Relaxed surfaces of Sc2CuSi (P21/m)

Miller indices refer to the conventional cell with roughly a = 5.5 Å, b = 4.0 Å, c = 7.1 Å, beta = 109.4°. A slab's termination, or an adsorbate's site, needn't be the most stable one. Unless it was free, the lattice is the bulk crystal's, which may come from another functional.

A (010) slab with Cu4Sc4 beyond the crystal's formula (8 Cu, 12 Sc and 4 Si atoms, net moment 4.4 μB), relaxed in r2SCAN:
24
Lattice="5.4538 0 0 -2.3459 6.7098 0 0 0 24.7689" pbc="T T F"
Cu 1.345 1.431 7.519
Cu 0.167 4.719 7.502
Sc 4.093 0.476 7.575
Sc 2.907 3.822 7.586
Cu 1.658 5.267 9.416
Sc -1.032 6.225 9.389
Si 2.845 1.925 9.475
Sc 0.099 2.833 9.451
Sc 4.172 0.439 11.386
Cu 1.473 1.43 11.402
Sc 2.98 3.91 11.413
Si 0.258 4.795 11.409
Si 2.85 1.915 13.36
Sc 0.127 2.8 13.356
Cu 1.635 5.28 13.367
Sc -1.065 6.27 13.383
Sc 3.009 3.876 15.318
Si 0.263 4.785 15.294
Sc 4.14 0.485 15.38
Cu 1.45 1.443 15.352
Sc 0.201 2.888 17.183
Sc -0.986 6.234 17.194
Cu 2.941 1.991 17.267
Cu 1.763 5.279 17.25

A (010) slab with Cu4Sc4 beyond the crystal's formula (14 Cu, 24 Sc and 10 Si atoms, net moment 4 μB), relaxed in r2SCAN:
48
Lattice="5.4538 0 0 0.7619 13.4196 0 0 0 24.7689" pbc="T T F"
Si 0.287 4.734 7.423
Sc 1.608 7.221 7.496
Cu 4.309 8.416 7.509
Sc 0.726 10.462 7.481
Cu 3.444 11.138 7.492
Cu 1.255 1.477 7.609
Sc 2.958 4.018 7.592
Sc 4.117 0.337 7.693
Sc 2.155 12.884 9.3
Si 2.846 1.993 9.399
Cu 1.614 5.346 9.434
Sc 4.386 6.261 9.371
Cu 4.876 11.743 9.393
Sc 5.549 2.902 9.518
Si 5.896 8.654 9.493
Sc 3.139 9.471 9.576
Sc 4.205 0.434 11.207
Cu 1.509 1.417 11.342
Sc 2.953 3.939 11.436
Sc 1.792 7.146 11.433
Cu 4.56 8.009 11.447
Si 3.392 11.539 11.378
Si 5.637 4.869 11.46
Sc 0.647 10.577 11.491
Si 2.925 1.841 13.309
Sc 5.609 2.771 13.333
Sc 3.223 9.553 13.277
Cu 4.764 12.12 13.322
Sc 2.077 12.984 13.336
Cu 1.599 5.293 13.426
Si 5.932 8.59 13.391
Sc 4.357 6.276 13.561
Sc 0.731 10.658 15.193
Cu 1.494 1.364 15.334
Sc 3.012 3.808 15.251
Si 3.428 11.475 15.276
Sc 4.175 0.449 15.398
Si 5.715 4.717 15.37
Cu 4.447 8.387 15.376
Sc 1.715 7.246 15.469
Sc 4.444 6.373 17.076
Sc 5.603 2.692 17.177
Cu 1.853 5.233 17.16
Si 2.821 1.975 17.345
Cu 5.879 8.991 17.277
Sc 3.144 9.667 17.288
Cu 5.014 11.714 17.26
Sc 2.262 12.908 17.272

A (010) slab (6 Cu, 12 Sc and 6 Si atoms, net moment 3.3 μB), relaxed in r2SCAN:
24
Lattice="5.4538 0 0 -2.3459 6.7098 0 0 0 24.7689" pbc="T T F"
Si 0.409 4.526 7.411
Sc 3.095 3.874 7.478
Sc 3.995 0.396 7.567
Cu 1.166 1.749 7.553
Sc -0.99 6.227 9.266
Si 2.814 1.986 9.442
Cu 1.713 5.131 9.405
Sc 0.05 2.824 9.601
Sc 4.172 0.424 11.294
Cu 1.492 1.316 11.388
Si 0.219 4.882 11.413
Sc 2.968 3.9 11.485
Sc 0.14 2.809 13.284
Si 2.889 1.828 13.356
Cu 1.616 5.394 13.381
Sc -1.064 6.286 13.475
Sc 3.058 3.886 15.168
Si 0.294 4.724 15.327
Cu 1.395 1.579 15.364
Sc 4.098 0.483 15.503
Cu 1.942 4.961 17.216
Sc -0.887 6.314 17.202
Sc 0.013 2.836 17.291
Si 2.699 2.183 17.358

A (010) slab with Sc4Si2 beyond the crystal's formula (10 Cu, 24 Sc and 12 Si atoms, net moment 11.1 μB), relaxed in r2SCAN:
46
Lattice="7.1081 0 0 -3.5082 10.2964 0 0 0 24.7689" pbc="T T F"
Si -0.868 3.269 7.415
Sc 2.71 6.801 7.447
Si 0.544 8.516 7.394
Sc -0.804 6.093 7.52
Cu -2.175 8.539 7.507
Sc 4.561 1.018 7.607
Sc 0.805 1.084 7.628
Si 2.701 1.863 9.389
Sc 0.907 4.06 9.436
Sc 4.44 4.114 9.401
Si 4.527 6.955 9.427
Cu 0.841 7.053 9.387
Sc 2.729 9.211 9.372
Cu 6.201 1.87 9.455
Sc -0.886 9.322 9.609
Sc 2.62 6.206 11.307
Sc 4.514 1.024 11.41
Sc 0.844 1.085 11.421
Si -0.905 3.322 11.41
Cu 2.715 3.275 11.369
Sc -0.808 6.19 11.43
Cu -2.701 8.414 11.406
Si 0.999 8.48 11.421
Sc 0.956 4.063 13.348
Si 4.401 6.965 13.347
Sc -0.901 9.255 13.339
Si 2.705 1.826 13.359
Cu 6.193 1.873 13.4
Sc 4.394 4.124 13.358
Cu 0.993 7.03 13.363
Sc 2.78 9.239 13.462
Sc -0.822 6.122 15.159
Sc 0.893 1.088 15.333
Cu 2.708 3.278 15.314
Si 0.872 8.489 15.341
Sc 4.468 1.035 15.368
Si -0.901 3.285 15.38
Sc 2.67 6.234 15.397
Cu -2.549 8.392 15.382
Sc 0.995 4.064 17.141
Sc 4.347 4.131 17.162
Sc -0.904 9.352 17.249
Cu 0.467 6.905 17.262
Sc 2.69 8.644 17.322
Si 2.668 1.879 17.353
Si -2.252 6.929 17.374

A (010) slab with Sc4Si2 beyond the crystal's formula (10 Cu, 24 Sc and 12 Si atoms, net moment 10.4 μB), relaxed in r2SCAN:
46
Lattice="5.4538 0 0 0.7619 13.4196 0 0 0 26.7427" pbc="T T F"
Si 3.3 11.473 7.495
Sc 3.897 0.356 7.733
Sc 6.025 10.704 7.677
Si 2.746 2.213 9.327
Sc 5.49 2.845 9.446
Si 0.513 8.617 9.378
Cu 1.95 4.952 9.459
Sc 4.613 6.179 9.453
Sc 3.236 9.533 9.491
Cu 4.669 11.922 9.51
Sc 2.02 13.045 9.502
Sc 4.07 0.503 11.289
Sc 1.869 7.109 11.316
Cu 1.426 1.648 11.371
Si 0.338 4.722 11.41
Cu 4.639 8.06 11.366
Si 3.313 11.501 11.444
Sc 3.096 3.929 11.516
Sc 0.612 10.603 11.452
Si 2.845 1.895 13.371
Sc 5.557 2.801 13.371
Cu 1.687 5.303 13.371
Sc 4.487 6.236 13.371
Si 0.582 8.545 13.371
Sc 3.286 9.489 13.371
Cu 4.679 12.091 13.371
Sc 1.994 13.023 13.371
Sc 3.096 3.929 15.227
Si 0.338 4.722 15.332
Sc 0.612 10.603 15.29
Si 3.313 11.501 15.299
Cu 1.426 1.648 15.372
Sc 1.869 7.109 15.426
Cu 4.639 8.06 15.376
Sc 4.07 0.503 15.453
Cu 4.669 11.922 17.233
Sc 2.02 13.045 17.24
Sc 5.49 2.845 17.297
Cu 1.95 4.952 17.284
Sc 4.613 6.179 17.289
Sc 3.236 9.533 17.252
Si 2.746 2.213 17.415
Si 0.513 8.617 17.365
Sc 3.897 0.356 19.009
Sc 6.025 10.704 19.066
Si 3.3 11.473 19.248

A (010) slab with Sc8Si4 beyond the crystal's formula (8 Cu, 24 Sc and 12 Si atoms, net moment 13 μB), relaxed in r2SCAN:
44
Lattice="5.4538 0 0 0.7619 13.4196 0 0 0 26.7427" pbc="T T F"
Si 3.37 11.465 7.396
Sc 0.626 10.698 7.592
Sc 4.027 0.317 7.701
Si 0.488 8.587 9.316
Si 2.883 2.028 9.404
Sc 3.191 9.507 9.367
Sc 2.101 12.982 9.417
Cu 4.716 11.865 9.452
Sc 5.606 2.739 9.64
Sc 4.436 6.348 9.702
Sc 0.697 10.632 11.333
Sc 4.199 0.389 11.387
Cu 1.542 1.401 11.418
Si 5.712 4.782 11.412
Cu 4.527 8.328 11.39
Si 3.391 11.426 11.39
Sc 2.977 3.89 11.47
Sc 1.724 7.208 11.453
Si 2.901 1.872 13.371
Sc 5.599 2.769 13.371
Cu 1.593 5.274 13.371
Sc 4.361 6.318 13.371
Si 5.885 8.753 13.371
Sc 3.141 9.51 13.371
Cu 4.787 11.847 13.371
Sc 2.107 12.915 13.371
Cu 1.542 1.401 15.325
Sc 2.977 3.89 15.273
Si 5.712 4.782 15.331
Sc 1.724 7.208 15.289
Sc 4.199 0.389 15.356
Cu 4.527 8.328 15.353
Sc 0.697 10.632 15.41
Si 3.391 11.426 15.353
Sc 4.436 6.348 17.041
Sc 5.606 2.739 17.102
Si 2.883 2.028 17.339
Cu 4.716 11.865 17.291
Sc 2.101 12.982 17.326
Si 0.488 8.587 17.427
Sc 3.191 9.507 17.376
Sc 4.027 0.317 19.041
Sc 0.626 10.698 19.151
Si 3.37 11.465 19.346

A (010) slab with Sc4Si2 beyond the crystal's formula (4 Cu, 12 Sc and 6 Si atoms, net moment 6.4 μB), relaxed in r2SCAN:
22
Lattice="5.4538 0 0 -2.3459 6.7098 0 0 0 24.7689" pbc="T T F"
Si 0.255 4.777 7.413
Sc 2.988 4 7.604
Sc 4.041 0.339 7.669
Si 2.81 1.966 9.387
Sc 0.098 2.819 9.41
Cu 1.612 5.184 9.466
Sc -1.027 6.256 9.458
Sc 4.154 0.447 11.383
Cu 1.468 1.5 11.388
Sc 3.021 3.923 11.394
Si 0.267 4.758 11.424
Si 2.84 1.952 13.345
Sc 0.086 2.786 13.375
Cu 1.64 5.21 13.381
Sc -1.046 6.263 13.386
Sc 4.135 0.453 15.311
Cu 1.495 1.525 15.303
Sc 3.01 3.89 15.359
Si 0.297 4.744 15.382
Sc -0.933 6.371 17.1
Sc 0.12 2.71 17.165
Si 2.852 1.933 17.355

A (010) slab with Sc10Si4 beyond the crystal's formula (8 Cu, 26 Sc and 12 Si atoms, net moment 11.7 μB), relaxed in r2SCAN:
46
Lattice="5.4538 0 0 0.7619 13.4196 0 0 0 28.7164" pbc="T T F"
Sc 4.235 8.494 8.821
Sc 1.009 10.587 9.26
Si 3.702 11.26 9.268
Si 5.56 4.873 9.468
Sc 1.575 7.156 9.638
Sc 4.228 0.222 9.734
Sc 2.877 4.065 9.688
Si 2.872 1.906 11.335
Si 5.718 8.82 11.315
Cu 4.989 11.515 11.328
Sc 2.296 12.823 11.316
Sc 3.014 9.464 11.406
Sc 5.574 2.868 11.479
Cu 1.487 5.322 11.505
Sc 4.268 6.366 11.497
Sc 4.282 0.34 13.277
Cu 1.571 1.343 13.319
Si 3.528 11.364 13.333
Sc 2.906 3.923 13.392
Sc 1.611 7.249 13.402
Cu 4.456 8.409 13.389
Sc 0.823 10.639 13.392
Si 5.595 4.852 13.458
Si 2.967 1.858 15.258
Sc 0.202 2.787 15.325
Sc 3.047 9.49 15.325
Cu 4.868 11.72 15.327
Sc 2.259 12.88 15.314
Cu 1.537 5.367 15.398
Sc 4.28 6.37 15.439
Si 5.796 8.765 15.384
Sc 4.294 0.344 17.219
Cu 1.62 1.388 17.211
Sc 2.988 3.841 17.237
Sc 0.856 10.666 17.31
Si 5.69 4.804 17.382
Sc 1.573 7.306 17.401
Cu 4.335 8.615 17.389
Si 3.606 11.309 17.401
Sc 0.231 2.645 19.028
Sc 4.334 6.487 18.982
Sc 2.294 12.973 19.078
Si 3.001 1.836 19.248
Si 5.622 8.869 19.449
Sc 2.861 9.543 19.457
Sc 5.088 11.635 19.895

A (010) slab with Sc10Si2 beyond the crystal's formula (8 Cu, 26 Sc and 10 Si atoms, net moment 13.3 μB), relaxed in r2SCAN:
44
Lattice="7.1081 0 0 -3.5082 10.2964 0 0 0 28.7164" pbc="T T F"
Sc 3.149 3.474 8.888
Si 5.983 3.192 9.38
Sc -0.988 5.972 9.545
Sc 4.565 0.835 9.572
Sc 0.784 1.095 9.572
Sc 2.648 6.491 9.721
Sc 0.927 4.061 11.248
Si 2.716 1.881 11.306
Cu 0.714 7.097 11.31
Cu 6.145 1.857 11.435
Sc -0.905 9.287 11.401
Si 4.569 7.008 11.463
Sc 4.394 4.142 11.559
Sc 2.749 9.185 11.561
Sc 0.859 1.053 13.289
Sc 4.472 1.051 13.419
Si -0.792 3.306 13.374
Cu 2.564 3.294 13.364
Sc -0.756 6.104 13.362
Sc 2.638 6.27 13.394
Cu -2.504 8.417 13.401
Si 0.841 8.486 13.386
Si 2.592 1.843 15.342
Sc 4.436 4.097 15.297
Cu 0.796 7.028 15.316
Si 4.559 6.959 15.33
Sc 2.762 9.175 15.322
Cu 6.344 1.854 15.353
Sc 0.941 4.095 15.428
Sc -0.952 9.341 15.354
Sc 4.514 1.007 17.158
Sc 2.65 6.26 17.155
Cu 2.763 3.291 17.281
Sc -0.804 6.158 17.315
Si 0.831 8.437 17.253
Si -0.916 3.267 17.41
Cu -2.422 8.348 17.406
Sc 0.873 1.088 17.468
Sc 2.752 8.954 18.996
Sc 1.016 4.054 19.145
Sc 4.344 4.313 19.145
Sc -0.721 9.473 19.172
Si 2.925 1.956 19.337
Sc 5.759 1.675 19.829

A (010) slab with Sc10Si4 beyond the crystal's formula (8 Cu, 26 Sc and 12 Si atoms, net moment 14.5 μB), relaxed in r2SCAN:
46
Lattice="7.1081 0 0 -3.5082 10.2964 0 0 0 28.7164" pbc="T T F"
Sc 3.108 3.484 8.881
Si -1.101 3.247 9.349
Si 0.82 8.454 9.412
Sc 4.534 0.874 9.528
Sc -0.796 6.123 9.49
Sc 0.825 1.188 9.551
Sc 2.651 6.484 9.629
Si 2.735 1.897 11.313
Sc 0.929 4.049 11.276
Cu 6.143 1.874 11.406
Cu 0.777 7.014 11.419
Si 4.581 7.022 11.409
Sc -0.878 9.291 11.435
Sc 4.441 4.174 11.518
Sc 2.706 9.189 11.468
Sc 0.843 1.067 13.286
Sc 4.489 1.046 13.411
Si -0.81 3.315 13.384
Cu 2.606 3.288 13.36
Sc -0.778 6.138 13.403
Sc 2.645 6.246 13.357
Cu -2.583 8.426 13.373
Si 0.896 8.472 13.402
Si 2.61 1.833 15.333
Sc 4.419 4.103 15.305
Cu 0.874 7.019 15.343
Si 4.504 6.973 15.315
Sc -0.93 9.307 15.313
Cu 6.302 1.86 15.357
Sc 0.957 4.081 15.43
Sc 2.755 9.199 15.36
Sc 4.467 0.975 17.199
Sc 2.694 6.255 17.249
Cu 2.765 3.274 17.31
Sc -0.83 6.153 17.281
Cu -2.486 8.431 17.298
Si 0.819 8.423 17.308
Sc 0.871 1.099 17.44
Si -0.935 3.251 17.403
Sc 2.749 8.96 19.087
Sc 0.975 3.96 19.166
Sc 4.374 4.274 19.189
Sc -0.912 9.322 19.226
Si 4.58 6.991 19.305
Si 2.901 1.901 19.367
Sc 5.8 1.664 19.835

A (010) slab with CuSi beyond the crystal's formula (12 Cu, 22 Sc and 12 Si atoms, net moment 2.8 μB), relaxed in r2SCAN:
46
Lattice="5.4538 0 0 0.7619 13.4196 0 0 0 26.7427" pbc="T T F"
Sc 2.831 4.177 7.707
Si 5.589 4.974 7.654
Cu 1.277 7.176 8.37
Si 5.603 9.027 9.3
Sc 2.88 9.557 9.3
Si 2.801 1.985 9.381
Cu 5.022 11.532 9.419
Sc 2.215 12.936 9.447
Sc 5.526 2.922 9.521
Sc 4.226 6.433 9.525
Cu 1.559 5.218 9.626
Sc 1.523 7.344 11.239
Sc 4.148 0.408 11.285
Cu 4.301 8.521 11.33
Cu 1.463 1.356 11.365
Si 3.414 11.396 11.351
Sc 2.857 3.919 11.532
Si 5.534 4.883 11.489
Sc 0.718 10.677 11.516
Si 2.876 1.824 13.371
Sc 5.576 2.848 13.371
Cu 1.476 5.53 13.371
Sc 4.203 6.408 13.371
Si 5.773 8.674 13.371
Sc 3.037 9.547 13.371
Cu 4.752 11.993 13.371
Sc 2.136 12.924 13.371
Sc 2.857 3.919 15.211
Sc 0.718 10.677 15.227
Si 5.534 4.883 15.254
Cu 1.463 1.356 15.378
Cu 4.301 8.521 15.413
Si 3.414 11.396 15.391
Sc 4.148 0.408 15.457
Sc 1.523 7.344 15.503
Cu 1.559 5.218 17.117
Sc 5.526 2.922 17.221
Sc 4.226 6.433 17.217
Cu 5.022 11.532 17.324
Sc 2.215 12.936 17.296
Si 2.801 1.985 17.362
Si 5.603 9.027 17.442
Sc 2.88 9.557 17.443
Cu 1.277 7.176 18.373
Sc 2.831 4.177 19.035
Si 5.589 4.974 19.089

A (010) slab with Sc2Si2 beyond the crystal's formula (10 Cu, 22 Sc and 12 Si atoms, net moment 4.2 μB), relaxed in r2SCAN:
44
Lattice="5.4538 0 0 0.7619 13.4196 0 0 0 24.7689" pbc="T T F"
Sc 3.092 3.794 7.436
Si 0.363 4.227 7.413
Sc 3.936 0.526 7.524
Si 3.366 11.496 7.458
Cu 1.138 1.809 7.573
Sc 6.02 10.703 7.643
Sc 4.711 6.117 9.168
Cu 1.778 4.992 9.348
Si 0.524 8.66 9.349
Sc 2.017 12.989 9.374
Si 2.771 1.966 9.504
Sc 3.254 9.615 9.5
Cu 4.699 12.051 9.458
Sc 5.452 2.736 9.68
Sc 1.89 7.138 11.227
Cu 4.633 8.041 11.286
Sc 4.124 0.423 11.416
Si 0.285 4.86 11.374
Sc 6.044 10.629 11.442
Cu 1.458 1.305 11.46
Sc 2.988 3.895 11.491
Si 3.279 11.586 11.468
Sc 5.573 2.814 13.278
Cu 1.65 5.405 13.309
Si 0.591 8.543 13.301
Sc 3.28 9.5 13.327
Si 2.823 1.85 13.395
Sc 4.438 6.287 13.353
Cu 4.691 12.089 13.483
Sc 1.979 12.991 13.542
Sc 3.11 3.974 15.088
Si 0.337 4.743 15.265
Cu 4.625 8.079 15.311
Sc 0.616 10.514 15.269
Cu 1.33 1.718 15.421
Sc 1.852 7.14 15.395
Si 3.346 11.469 15.42
Sc 3.851 0.593 15.601
Sc 3.304 9.426 17.125
Cu 1.969 4.901 17.196
Sc 4.626 6.184 17.244
Sc 5.47 2.916 17.333
Si 0.504 8.634 17.311
Si 2.745 2.482 17.356

A (010) slab with Sc4Si4 beyond the crystal's formula (10 Cu, 24 Sc and 14 Si atoms, net moment 6.2 μB), relaxed in r2SCAN:
48
Lattice="5.4538 0 0 0.7619 13.4196 0 0 0 24.7689" pbc="T T F"
Sc 3.221 3.827 7.385
Si 0.529 4.429 7.382
Si 4.709 8.149 7.444
Si 3.286 11.57 7.427
Sc 3.915 0.507 7.533
Cu 1.123 1.919 7.539
Sc 5.936 10.608 7.497
Sc 1.768 7.019 7.569
Sc 4.573 6.127 9.288
Cu 1.827 4.981 9.382
Si 0.524 8.635 9.42
Sc 3.233 9.567 9.419
Cu 4.671 12.024 9.405
Sc 1.977 13.02 9.351
Si 2.752 2.047 9.457
Sc 5.44 2.794 9.619
Sc 1.895 7.123 11.309
Sc 4.08 0.444 11.364
Cu 1.433 1.387 11.408
Si 0.323 4.832 11.398
Cu 4.656 8.078 11.367
Sc 6.022 10.628 11.438
Si 3.272 11.558 11.405
Sc 3.032 3.913 11.508
Sc 5.53 2.797 13.261
Sc 3.301 9.501 13.331
Si 2.784 1.878 13.371
Cu 1.675 5.323 13.361
Sc 4.481 6.266 13.405
Si 0.598 8.572 13.364
Cu 4.667 12.051 13.402
Sc 1.975 13.006 13.46
Sc 3.122 3.916 15.15
Si 0.356 4.663 15.312
Sc 0.637 10.563 15.35
Si 3.345 11.494 15.348
Cu 1.281 1.729 15.387
Sc 1.892 7.11 15.418
Cu 4.653 8.106 15.364
Sc 3.988 0.582 15.481
Cu 1.984 4.79 17.23
Sc 4.646 6.203 17.236
Sc 2.102 13.111 17.2
Si 0.584 8.56 17.342
Sc 3.388 9.521 17.272
Si 4.615 11.981 17.325
Si 2.579 2.28 17.387
Sc 5.341 2.882 17.384

A (010) slab with Sc8 beyond the crystal's formula (10 Cu, 28 Sc and 10 Si atoms, net moment 14 μB), relaxed in r2SCAN:
48
Lattice="7.1081 0 0 -3.5082 10.2964 0 0 0 28.7164" pbc="T T F"
Sc 4.388 4.216 7.818
Sc 0.971 4.149 7.861
Cu 2.732 3.097 9.395
Si -0.924 3.192 9.44
Sc 4.46 1.012 9.543
Sc -0.806 6.161 9.533
Sc 2.626 6.297 9.534
Sc 0.882 1.088 9.581
Sc 0.976 4.07 11.331
Cu 6.182 1.863 11.432
Sc 4.371 4.14 11.383
Si 4.491 7.019 11.385
Cu 0.888 7.138 11.355
Sc -0.888 9.247 11.45
Si 2.706 1.788 11.453
Sc 2.742 9.222 11.458
Sc -0.792 6.168 13.344
Sc 2.636 6.231 13.347
Sc 4.511 1.027 13.398
Sc 0.844 1.062 13.365
Si -0.873 3.333 13.353
Cu 2.677 3.261 13.374
Cu -2.607 8.418 13.388
Si 0.908 8.498 13.407
Cu 6.231 1.887 15.342
Sc 4.397 4.122 15.318
Si 4.492 6.946 15.309
Cu 0.899 7.027 15.329
Si 2.673 1.815 15.364
Sc 0.956 4.086 15.352
Sc 2.764 9.214 15.369
Sc -0.916 9.277 15.373
Sc 4.537 1.009 17.334
Cu 2.726 3.285 17.284
Si -0.906 3.36 17.264
Sc -0.82 6.197 17.267
Sc 2.658 6.223 17.258
Si 0.908 8.425 17.331
Sc 0.824 1.078 17.386
Cu -2.596 8.307 17.361
Sc 0.918 4.06 19.135
Sc 4.448 4.136 19.173
Sc 2.774 9.147 19.183
Sc -0.902 9.284 19.184
Si 2.724 1.956 19.277
Cu 6.176 2.051 19.322
Sc 4.52 0.932 20.898
Sc 0.829 0.999 20.855

A (010) slab with Sc10Si2 beyond the crystal's formula (8 Cu, 26 Sc and 10 Si atoms, net moment 14.4 μB), relaxed in r2SCAN:
44
Lattice="5.4538 0 0 0.7619 13.4196 0 0 0 28.7164" pbc="T T F"
Sc 4.136 8.65 8.797
Sc 1.003 10.661 9.238
Si 3.685 11.362 9.28
Sc 1.497 7.133 9.687
Sc 4.271 0.303 9.771
Sc 3.134 3.969 9.9
Si 5.677 8.899 11.275
Cu 5.003 11.535 11.336
Sc 2.32 12.838 11.349
Cu 1.413 5.232 11.411
Sc 2.959 9.512 11.379
Si 2.931 1.852 11.476
Sc 4.24 6.462 11.484
Sc 0.212 2.763 11.565
Sc 1.542 7.281 13.283
Cu 4.423 8.522 13.347
Sc 4.324 0.303 13.392
Cu 1.604 1.262 13.415
Sc 2.906 3.918 13.391
Si 5.572 4.856 13.408
Sc 0.858 10.675 13.394
Si 3.554 11.341 13.359
Si 2.989 1.854 15.308
Sc 0.202 2.792 15.326
Cu 1.503 5.448 15.302
Sc 4.238 6.407 15.324
Sc 3.012 9.455 15.323
Si 5.769 8.788 15.358
Cu 4.9 11.607 15.37
Sc 2.328 12.848 15.433
Sc 4.321 0.248 17.232
Sc 2.896 3.947 17.151
Si 5.631 4.858 17.241
Cu 1.695 1.478 17.306
Sc 0.911 10.617 17.337
Sc 1.55 7.292 17.367
Cu 4.321 8.594 17.381
Si 3.646 11.23 17.442
Sc 5.428 2.741 18.817
Sc 4.291 6.407 18.946
Sc 2.373 12.997 19.029
Si 5.639 8.767 19.436
Sc 2.867 9.468 19.479
Sc 5.188 11.479 19.92

A (010) slab with Sc6Si2 beyond the crystal's formula (4 Cu, 14 Sc and 6 Si atoms, net moment 7.4 μB), relaxed in r2SCAN:
24
Lattice="5.4538 0 0 -2.3459 6.7098 0 0 0 24.7689" pbc="T T F"
Sc 1.2 1.844 6.886
Si 0.52 4.524 7.389
Sc 3.258 3.988 7.459
Sc 3.98 0.341 7.679
Sc -0.983 6.232 9.34
Si 2.714 2.02 9.374
Cu 1.737 5.075 9.443
Sc 0.01 2.81 9.575
Sc 4.137 0.427 11.335
Cu 1.472 1.394 11.384
Si 0.254 4.831 11.414
Sc 3.008 3.921 11.483
Sc 0.099 2.789 13.285
Si 2.854 1.878 13.355
Cu 1.636 5.316 13.385
Sc -1.03 6.283 13.434
Sc 3.098 3.9 15.194
Cu 1.371 1.635 15.326
Sc 4.091 0.478 15.429
Si 0.394 4.689 15.395
Sc -0.872 6.369 17.09
Sc -0.15 2.722 17.31
Si 2.588 2.186 17.38
Sc 1.908 4.865 17.882
